Relaxed crystal structures

GeSbSe (C2/m), relaxed in r2SCAN+rVV10:
{"group": "C2/m", "cell": {"a": 11.634, "b": 4.14, "c": 7.057, "beta": 91}, "sites": [["Ge", "4i", 0.0553, 0, 0.2965], ["Sb", "4i", 0.3859, 0, 0.9215], ["Se", "4i", 0.1418, 0, 0.6065]]}

FeSeS (Pmn21), relaxed in r2SCAN+rVV10:
{"group": "Pmn2_1", "cell": {"a": 3.469, "b": 4.599, "c": 5.565}, "sites": [["Fe", "2a", 0, 0.7649, 0.005], ["S", "2a", 0, 0.9583, 0.375], ["Se", "2a", 0, 0.5416, 0.6296]]}

FeSeS (P21/c), relaxed in r2SCAN+rVV10:
{"group": "P2_1/c", "cell": {"a": 5.764, "b": 5.564, "c": 5.757, "beta": 105.95}, "sites": [["Fe", "4e", 0.2379, 0.0094, 0.2447], ["Se", "4e", 0.3506, 0.6273, 0.148], ["S", "4e", 0.1416, 0.1271, 0.8561]]}

TcTeSe (F-43m), relaxed in r2SCAN+rVV10:
{"group": "F-43m", "cell": {"a": 10.228}, "sites": [["Tc", "16e", 0.5988, 0.5988, 0.5988], ["Se", "16e", 0.3666, 0.3666, 0.3666], ["Te", "16e", 0.8699, 0.8699, 0.8699]]}

PdSeS (P212121), relaxed in r2SCAN+rVV10:
{"group": "P2_12_12_1", "cell": {"a": 5.621, "b": 5.73, "c": 7.647}, "sites": [["Pd", "4a", 0.0206, 0.9925, -0.0002], ["S", "4a", 0.0935, 0.1163, 0.4177], ["Se", "4a", 0.8763, 0.8861, 0.5939]]}

NiSeS (P3m1), relaxed in r2SCAN+rVV10:
{"group": "P3m1", "cell": {"a": 3.447, "c": 4.86}, "sites": [["Ni", "1a", 0, 0, 0], ["Se", "1b", "1/3", "2/3", 0.2616], ["S", "1c", "2/3", "1/3", 0.7719]]}

PdSeS (Cc), relaxed in r2SCAN+rVV10:
{"group": "Cc", "cell": {"a": 11.045, "b": 4.077, "c": 6.547, "beta": 128.78}, "sites": [["Pd", "4a", 0.25, 0.2547, 0], ["S", "4a", 0.1113, 0.6473, 0.6589], ["Se", "4a", 0.9002, 0.3354, 0.345]]}

FeSeS (P213), relaxed in r2SCAN+rVV10:
{"group": "P2_13", "cell": {"a": 5.569}, "sites": [["Fe", "4a", 0.009, 0.009, 0.009], ["Se", "4a", 0.3787, 0.3787, 0.3787], ["S", "4a", 0.6181, 0.6181, 0.6181]]}

FeSeS (Pbca), relaxed in r2SCAN+rVV10:
{"group": "Pbca", "cell": {"a": 11.173, "b": 5.57, "c": 5.635}, "sites": [["Fe", "8c", 0.1334, 0.9913, 0.1748], ["Se", "8c", 0.0697, 0.126, 0.8028], ["S", "8c", 0.1839, 0.6211, 0.0549]]}
